Relaxed structures from a DFT study of SiH3 adsorbed on Ru(0001) precovered with 5.9 O per nm²

They can include metastable forms and reference structures, such as a clean host or a free molecule. Learned potentials proposed many of the starting structures, and made any amorphous part.

A slab (H3O6Ru64Si), relaxed in rev-vdW-DF2 with the first 32 atoms held:
74
Lattice="10.8425 0 0 -5.4212 9.3898 0 0 0 22.5" pbc="T T F"
Ru 0 1.565 6
Ru 2.711 1.565 6
Ru 5.421 1.565 6
Ru 8.132 1.565 6
Ru -1.355 3.912 6
Ru 1.355 3.912 6
Ru 4.066 3.912 6
Ru 6.777 3.912 6
Ru -2.711 6.26 6
Ru 0 6.26 6
Ru 2.711 6.26 6
Ru 5.421 6.26 6
Ru -4.066 8.607 6
Ru -1.355 8.607 6
Ru 1.355 8.607 6
Ru 4.066 8.607 6
Ru 1.355 0.783 8.138
Ru 4.066 0.783 8.138
Ru 6.777 0.783 8.138
Ru 9.487 0.783 8.138
Ru 0 3.13 8.138
Ru 2.711 3.13 8.138
Ru 5.421 3.13 8.138
Ru 8.132 3.13 8.138
Ru -1.355 5.477 8.138
Ru 1.355 5.477 8.138
Ru 4.066 5.477 8.138
Ru 6.777 5.477 8.138
Ru -2.711 7.825 8.138
Ru 0 7.825 8.138
Ru 2.711 7.825 8.138
Ru 5.421 7.825 8.138
Ru -4.065 8.598 10.232
Ru 0.001 1.543 10.267
Ru 2.722 1.543 10.264
Ru 5.425 1.557 10.252
Ru 8.139 1.557 10.253
Ru -1.367 3.934 10.281
Ru 1.355 3.941 10.268
Ru 4.075 3.936 10.281
Ru 6.777 3.923 10.316
Ru -2.698 6.242 10.267
Ru 0.001 6.244 10.259
Ru 2.719 6.245 10.257
Ru 5.418 6.241 10.266
Ru -1.361 8.625 10.285
Ru 1.354 8.633 10.302
Ru 4.072 8.626 10.286
Ru 1.361 0.738 12.361
Ru 4.026 0.739 12.395
Ru 6.777 0.739 12.435
Ru 9.538 0.737 12.398
Ru 0.002 3.157 12.36
Ru 2.707 3.157 12.357
Ru 5.397 3.182 12.377
Ru 8.155 3.182 12.378
Ru 6.78 5.437 12.447
Ru -1.363 5.453 12.433
Ru 1.36 5.481 12.409
Ru 4.083 5.456 12.434
Ru -2.704 7.922 12.377
Ru -0.001 7.876 12.362
Ru 2.709 7.874 12.359
Ru 5.414 7.916 12.373
O 5.352 1.603 13.597
O 8.21 1.6 13.593
O 0.002 6.334 13.611
O 2.72 6.334 13.61
O -2.713 6.354 13.608
O 5.439 6.351 13.611
H -0.019 3.297 14.084
H 2.731 3.296 14.081
Si 1.356 2.224 14.165
H 1.359 2.14 15.653

A slab (H3O6Ru64Si), relaxed in rev-vdW-DF2 with the first 32 atoms held:
74
Lattice="10.8425 0 0 -5.4212 9.3898 0 0 0 22.5" pbc="T T F"
Ru 0 1.565 6
Ru 2.711 1.565 6
Ru 5.421 1.565 6
Ru 8.132 1.565 6
Ru -1.355 3.912 6
Ru 1.355 3.912 6
Ru 4.066 3.912 6
Ru 6.777 3.912 6
Ru -2.711 6.26 6
Ru 0 6.26 6
Ru 2.711 6.26 6
Ru 5.421 6.26 6
Ru -4.066 8.607 6
Ru -1.355 8.607 6
Ru 1.355 8.607 6
Ru 4.066 8.607 6
Ru 1.355 0.783 8.138
Ru 4.066 0.783 8.138
Ru 6.777 0.783 8.138
Ru 9.487 0.783 8.138
Ru 0 3.13 8.138
Ru 2.711 3.13 8.138
Ru 5.421 3.13 8.138
Ru 8.132 3.13 8.138
Ru -1.355 5.477 8.138
Ru 1.355 5.477 8.138
Ru 4.066 5.477 8.138
Ru 6.777 5.477 8.138
Ru -2.711 7.825 8.138
Ru 0 7.825 8.138
Ru 2.711 7.825 8.138
Ru 5.421 7.825 8.138
Ru -4.051 8.605 10.234
Ru 0.006 1.578 10.297
Ru 2.714 1.583 10.31
Ru 5.425 1.577 10.294
Ru 8.124 1.581 10.266
Ru -1.348 3.891 10.253
Ru 1.357 3.893 10.27
Ru 4.072 3.904 10.271
Ru 6.785 3.902 10.265
Ru -2.719 6.282 10.294
Ru 0.007 6.274 10.273
Ru 2.718 6.255 10.27
Ru 5.415 6.278 10.286
Ru -1.347 8.592 10.253
Ru 1.351 8.603 10.269
Ru 4.09 8.59 10.262
Ru 6.789 0.812 12.308
Ru 1.347 0.819 12.372
Ru 4.099 0.844 12.373
Ru 9.458 0.82 12.388
Ru 0.014 3.095 12.44
Ru 5.417 3.089 12.442
Ru 8.136 3.104 12.421
Ru -1.362 5.526 12.353
Ru 1.335 5.539 12.366
Ru 4.073 5.539 12.376
Ru 6.78 5.527 12.371
Ru -2.717 7.784 12.437
Ru 0.052 7.778 12.373
Ru 2.64 7.786 12.389
Ru 2.721 3.09 12.451
Ru 5.456 7.784 12.455
O -1.349 3.982 13.604
O 1.365 3.988 13.618
O 4.074 3.987 13.627
O 6.784 3.974 13.611
O -1.248 8.648 13.575
O -4.027 8.69 13.665
H 9.381 0.912 14.101
H 2.356 7.853 14.073
Si 3.996 8.541 14.154
H 4.138 8.461 15.632

A slab (H3O6Ru64Si), relaxed in rev-vdW-DF2 with the first 32 atoms held:
74
Lattice="10.8425 0 0 -5.4212 9.3898 0 0 0 22.5" pbc="T T F"
Ru 0 1.565 6
Ru 2.711 1.565 6
Ru 5.421 1.565 6
Ru 8.132 1.565 6
Ru -1.355 3.912 6
Ru 1.355 3.912 6
Ru 4.066 3.912 6
Ru 6.777 3.912 6
Ru -2.711 6.26 6
Ru 0 6.26 6
Ru 2.711 6.26 6
Ru 5.421 6.26 6
Ru -4.066 8.607 6
Ru -1.355 8.607 6
Ru 1.355 8.607 6
Ru 4.066 8.607 6
Ru 1.355 0.783 8.138
Ru 4.066 0.783 8.138
Ru 6.777 0.783 8.138
Ru 9.487 0.783 8.138
Ru 0 3.13 8.138
Ru 2.711 3.13 8.138
Ru 5.421 3.13 8.138
Ru 8.132 3.13 8.138
Ru -1.355 5.477 8.138
Ru 1.355 5.477 8.138
Ru 4.066 5.477 8.138
Ru 6.777 5.477 8.138
Ru -2.711 7.825 8.138
Ru 0 7.825 8.138
Ru 2.711 7.825 8.138
Ru 5.421 7.825 8.138
Ru -4.058 8.595 10.227
Ru 4.065 8.621 10.248
Ru -0.009 1.547 10.275
Ru 2.725 1.547 10.254
Ru 5.42 1.553 10.252
Ru 8.139 1.558 10.253
Ru -1.365 3.938 10.272
Ru 1.351 3.942 10.271
Ru 4.079 3.92 10.27
Ru 6.771 3.916 10.305
Ru -0.001 6.244 10.254
Ru 5.423 6.249 10.299
Ru -2.697 6.252 10.257
Ru 2.702 6.255 10.259
Ru -1.365 8.619 10.295
Ru 1.371 8.617 10.336
Ru 1.408 0.767 12.338
Ru 2.697 3.148 12.343
Ru 5.432 7.875 12.347
Ru 4.008 0.724 12.394
Ru 6.767 0.765 12.441
Ru 9.486 0.796 12.425
Ru -0.009 3.147 12.364
Ru 5.402 3.225 12.394
Ru 8.16 3.155 12.36
Ru 4.137 5.426 12.394
Ru 6.691 5.439 12.392
Ru -1.358 5.453 12.43
Ru 1.322 5.477 12.405
Ru 2.729 7.837 12.424
Ru -2.753 7.91 12.375
Ru 0.005 7.872 12.382
O 5.323 1.606 13.578
O 2.777 6.186 13.594
O -2.827 6.303 13.569
O -0.018 6.357 13.644
O 8.131 1.66 13.653
O 4.138 8.597 13.661
H -0.034 3.283 14.084
H 2.718 3.279 14.08
Si 1.356 2.221 14.168
H 1.341 2.129 15.655

A slab (H3O6Ru64Si), relaxed in rev-vdW-DF2 with the first 32 atoms held:
74
Lattice="10.8425 0 0 -5.4212 9.3898 0 0 0 22.5" pbc="T T F"
Ru 0 1.565 6
Ru 2.711 1.565 6
Ru 5.421 1.565 6
Ru 8.132 1.565 6
Ru -1.355 3.912 6
Ru 1.355 3.912 6
Ru 4.066 3.912 6
Ru 6.777 3.912 6
Ru -2.711 6.26 6
Ru 0 6.26 6
Ru 2.711 6.26 6
Ru 5.421 6.26 6
Ru -4.066 8.607 6
Ru -1.355 8.607 6
Ru 1.355 8.607 6
Ru 4.066 8.607 6
Ru 1.355 0.783 8.138
Ru 4.066 0.783 8.138
Ru 6.777 0.783 8.138
Ru 9.487 0.783 8.138
Ru 0 3.13 8.138
Ru 2.711 3.13 8.138
Ru 5.421 3.13 8.138
Ru 8.132 3.13 8.138
Ru -1.355 5.477 8.138
Ru 1.355 5.477 8.138
Ru 4.066 5.477 8.138
Ru 6.777 5.477 8.138
Ru -2.711 7.825 8.138
Ru 0 7.825 8.138
Ru 2.711 7.825 8.138
Ru 5.421 7.825 8.138
Ru 5.418 1.56 10.249
Ru 4.08 8.621 10.25
Ru -0.003 1.544 10.273
Ru 2.723 1.548 10.264
Ru 8.147 1.559 10.258
Ru -1.365 3.937 10.272
Ru 1.355 3.937 10.258
Ru 4.069 3.924 10.263
Ru 6.779 3.919 10.313
Ru -2.699 6.241 10.265
Ru 0.006 6.247 10.25
Ru 2.709 6.245 10.284
Ru 5.43 6.252 10.264
Ru -4.078 8.59 10.25
Ru -1.353 8.618 10.293
Ru 1.35 8.63 10.298
Ru -0.015 3.145 12.347
Ru 4.015 0.725 12.396
Ru 1.398 0.755 12.351
Ru 6.743 0.775 12.425
Ru 9.507 0.785 12.434
Ru 2.693 3.186 12.374
Ru 5.395 3.175 12.367
Ru 8.153 3.183 12.374
Ru 4.011 5.436 12.372
Ru 6.804 5.427 12.437
Ru -1.39 5.456 12.443
Ru 1.434 5.49 12.375
Ru 2.687 7.836 12.359
Ru -2.723 7.913 12.386
Ru 0.039 7.867 12.364
Ru 5.394 7.873 12.416
O 5.32 1.599 13.598
O 8.136 1.66 13.617
O 5.366 6.192 13.588
O 0.089 6.297 13.58
O -2.718 6.388 13.644
O 3.981 8.58 13.663
H -0.042 3.291 14.07
H 2.712 3.326 14.095
Si 1.34 2.225 14.164
H 1.332 2.154 15.653
